Relaxed crystal structures

La3SbP2 (Immm), relaxed in r2SCAN+rVV10:
{"group": "Immm", "cell": {"a": 4.365, "b": 13.21, "c": 6.248}, "sites": [["Sb", "2a", 0, 0, 0], ["P", "4g", 0, 0.3351, 0], ["La", "2c", 0.5, 0.5, 0], ["La", "4h", 0, 0.3204, 0.5]]}

Ac3SbP2 (Immm), relaxed in r2SCAN+rVV10:
{"group": "Immm", "cell": {"a": 4.538, "b": 13.716, "c": 6.487}, "sites": [["Sb", "2a", 0, 0, 0], ["P", "4g", 0, 0.3348, 0], ["Ac", "2c", 0.5, 0.5, 0], ["Ac", "4h", 0, 0.321, 0.5]]}

Ac2SbP (P63/mmc), relaxed in r2SCAN+rVV10:
{"group": "P6_3/mmc", "cell": {"a": 4.584, "c": 15.488}, "sites": [["Ac", "4f", "1/3", "2/3", 0.1137], ["P", "2a", 0, 0, 0], ["Sb", "2d", "1/3", "2/3", 0.75]]}

BaHfSbP (P4/nmm), relaxed in r2SCAN+rVV10:
{"group": "P4/nmm", "origin": 2, "cell": {"a": 4.978, "c": 9.949}, "sites": [["Ba", "2c", 0.25, 0.25, 0.8124], ["Hf", "2c", 0.25, 0.25, 0.4305], ["Sb", "2c", 0.25, 0.25, 0.1593], ["P", "2b", 0.75, 0.25, 0.5]]}

Ba2TaSbP2 (Pnma), relaxed in r2SCAN+rVV10:
{"group": "Pnma", "cell": {"a": 12.751, "b": 4.356, "c": 13.631}, "sites": [["Ba", "4c", 0.1812, 0.25, 0.4731], ["Ba", "4c", 0.5162, 0.25, 0.6606], ["Ta", "4c", 0.2428, 0.25, 0.1972], ["Sb", "4c", 0.4395, 0.25, 0.1405], ["P", "4c", 0.141, 0.25, 0.0565], ["P", "4c", 0.2785, 0.25, 0.7795]]}

Al2SbP (P-4m2), relaxed in r2SCAN+rVV10:
{"group": "P-4m2", "cell": {"a": 4.101, "c": 5.815}, "sites": [["Al", "2g", 0, 0.5, 0.278], ["Sb", "1a", 0, 0, 0], ["P", "1c", 0.5, 0.5, 0.5]]}

Al3SbP2 (I-4m2), relaxed in r2SCAN+rVV10:
{"group": "I-4m2", "cell": {"a": 4.022, "c": 17.075}, "sites": [["Sb", "2a", 0, 0, 0], ["Al", "4f", 0, 0.5, 0.0964], ["P", "4e", 0, 0, 0.3266], ["Al", "2d", 0, 0.5, 0.75]]}

LaSb (P63/mmc), relaxed in r2SCAN+rVV10:
{"group": "P6_3/mmc", "cell": {"a": 5.529, "c": 6.482}, "sites": [["La", "2c", "1/3", "2/3", 0.25], ["Sb", "2d", "1/3", "2/3", 0.75]]}

Al3SbP2 (P-4m2), relaxed in r2SCAN+rVV10:
{"group": "P-4m2", "cell": {"a": 4.022, "c": 17.07}, "sites": [["P", "1a", 0, 0, 0], ["Al", "2g", 0, 0.5, 0.0772], ["Sb", "2f", 0.5, 0.5, 0.1735], ["Al", "2g", 0, 0.5, 0.7302], ["P", "2e", 0, 0, 0.3468], ["Al", "2g", 0, 0.5, 0.4235], ["P", "1c", 0.5, 0.5, 0.5]]}

Al3SbP2 (P-421m), relaxed in r2SCAN+rVV10:
{"group": "P-42_1m", "cell": {"a": 5.695, "c": 17.001}, "sites": [["Al", "4e", 0.224, 0.724, 0.0967], ["Al", "4e", 0.2538, 0.7538, 0.4233], ["Al", "4e", 0.2616, 0.7616, 0.7307], ["Sb", "2a", 0, 0, 0], ["Sb", "2c", 0, 0.5, 0.8216], ["P", "2c", 0, 0.5, 0.1866], ["P", "2c", 0, 0.5, 0.4978], ["P", "4d", 0, 0, 0.3464]]}

Al3SbP2 (Cmc21), relaxed in r2SCAN+rVV10:
{"group": "Cmc2_1", "cell": {"a": 12.027, "b": 6.938, "c": 6.593}, "sites": [["Sb", "4a", 0, 0.1716, 0.5], ["P", "8b", 0.1712, 0.3396, -0.0016], ["Al", "4a", 0, 0.1976, 0.8994], ["Al", "8b", 0.1803, 0.3444, 0.3607]]}

Al3SbP2 (Cc), relaxed in r2SCAN+rVV10:
{"group": "Cc", "cell": {"a": 6.956, "b": 12.071, "c": 6.941, "beta": 109.17}, "sites": [["Sb", "4a", 0, 0.0852, 0], ["P", "4a", 0.001, 0.4169, 0.0019], ["P", "4a", -0.0008, 0.7432, 0.0028], ["Al", "4a", 0.1428, 0.0997, 0.3963], ["Al", "4a", 0.0998, 0.4187, 0.3663], ["Al", "4a", 0.1345, 0.7366, 0.3689]]}
